Relaxed surfaces of PtCoNi (Ama2)

Miller indices refer to the conventional cell with roughly a = 4.2 Å, b = 4.5 Å, c = 7.8 Å. A slab's termination, or an adsorbate's site, needn't be the most stable one. Unless it was free, the lattice is the bulk crystal's, which may come from another functional.

A (100) slab (6 Co, 6 Ni and 6 Pt atoms, net moment 19.2 μB), relaxed in r2SCAN:
18
Lattice="4.4952 0 0 2.2476 3.9199 0 0 0 24.7492" pbc="T T F"
Pt 3.055 3.914 7.077
Ni 3.01 1.332 7.163
Co 5.243 2.577 7.193
Pt 3.691 0.014 9.217
Ni 1.496 1.335 9.214
Co 3.738 2.576 9.19
Pt 0.824 0.007 11.326
Ni 2.993 1.356 11.324
Co 5.238 2.568 11.307
Pt 3.672 0.007 13.423
Ni 1.502 1.356 13.425
Co 3.753 2.568 13.442
Pt 0.804 0.014 15.532
Ni 3 1.335 15.536
Co 5.252 2.576 15.559
Ni 1.485 1.332 17.586
Co 3.748 2.577 17.556
Pt 5.935 3.914 17.672

A (010) slab (10 Co, 10 Ni and 10 Pt atoms, net moment 32.5 μB), relaxed in r2SCAN:
30
Lattice="4.2117 0 0 0 7.8397 0 0 0 23.969" pbc="T T F"
Pt 1.053 0.006 7.206
Ni 1.053 2.549 7.246
Co 1.053 5.274 7.272
Pt 3.159 3.914 7.719
Co 3.159 1.329 7.847
Ni 3.159 6.513 7.856
Co 1.053 1.348 9.358
Ni 1.053 6.522 9.378
Pt 1.053 3.9 9.451
Ni 3.159 2.545 10.101
Co 3.159 5.273 10.054
Pt 3.159 7.831 10.065
Ni 1.053 2.569 11.614
Co 1.053 5.297 11.588
Pt 1.053 0.008 11.719
Pt 3.159 3.928 12.25
Co 3.159 1.377 12.381
Ni 3.159 6.489 12.356
Co 1.053 1.353 13.915
Pt 1.053 3.911 13.904
Ni 1.053 6.465 13.868
Pt 3.159 7.82 14.518
Ni 3.159 2.602 14.591
Co 3.159 5.268 14.611
Ni 1.053 2.593 16.113
Co 1.053 5.249 16.122
Pt 1.053 7.834 16.25
Co 3.159 1.354 16.697
Ni 3.159 6.469 16.723
Pt 3.159 3.926 16.763

A (013) slab (10 Co, 10 Ni and 10 Pt atoms, net moment 32.2 μB), relaxed in r2SCAN with the first 12 atoms held:
30
Lattice="4.2117 0 0 0 7.7995 0 0 0 24.0921" pbc="T T F"
Co 1.053 7.129 10.118
Ni 1.053 1.88 10.204
Pt 1.053 4.567 10.204
Co 3.159 1.928 11.628
Pt 3.159 7.034 11.638
Ni 3.159 4.477 11.714
Co 1.053 3.216 12.377
Pt 1.053 0.654 12.463
Ni 1.053 5.767 12.464
Pt 3.159 3.121 13.898
Co 3.159 5.815 13.888
Ni 3.159 0.564 13.973
Pt 3.159 7.041 7.239
Co 3.159 1.952 7.254
Ni 3.159 4.52 7.317
Pt 1.053 0.708 7.882
Co 1.053 3.283 7.871
Ni 1.053 5.778 7.858
Pt 3.159 3.15 9.424
Co 3.159 5.829 9.39
Ni 3.159 0.594 9.48
Co 1.053 7.094 14.641
Ni 1.053 1.879 14.671
Pt 1.053 4.556 14.68
Co 3.159 1.888 16.156
Ni 3.159 4.394 16.242
Pt 3.159 6.956 16.261
Pt 1.053 0.65 16.845
Co 1.053 3.174 16.771
Ni 1.053 5.709 16.85

A (113) slab (12 Co, 12 Ni and 12 Pt atoms, net moment 39.2 μB), relaxed in r2SCAN with the first 12 atoms held:
36
Lattice="6.16 0 0 1.2394 6.0514 0 0 0 24.5857" pbc="T T F"
Co 1.464 2.054 11.092
Ni 3.105 0.101 11.168
Pt 6.039 4.068 11.168
Co 5.097 1.659 11.428
Pt 3.401 3.752 11.437
Ni 1.816 5.759 11.503
Co 5.983 5.764 13.083
Pt 3.159 1.727 13.159
Ni 1.465 3.811 13.159
Pt 0.522 1.411 13.427
Co 3.457 5.369 13.419
Ni 5.096 3.417 13.494
Co 6.002 0.769 7.228
Pt 4.421 2.776 7.173
Ni 2.677 4.776 7.256
Pt 1.802 2.433 7.411
Co 3.469 0.294 7.496
Ni 6.367 4.429 7.53
Ni 6.007 2.461 9.143
Co 4.354 4.411 9.083
Pt 1.538 0.392 9.165
Co 1.827 4.019 9.422
Pt 5.052 0.04 9.465
Ni 3.478 2.061 9.489
Ni 4.747 1.467 15.143
Co 3.092 3.396 15.115
Pt 1.503 5.425 15.135
Co 6.733 3 15.436
Pt 5.032 5.083 15.442
Ni 2.209 1.034 15.487
Co 6.375 1.059 17.04
Ni 3.063 5.105 17.089
Pt 4.789 3.041 17.197
Co 3.863 0.657 17.366
Pt 2.163 2.698 17.407
Ni 6.765 4.732 17.384
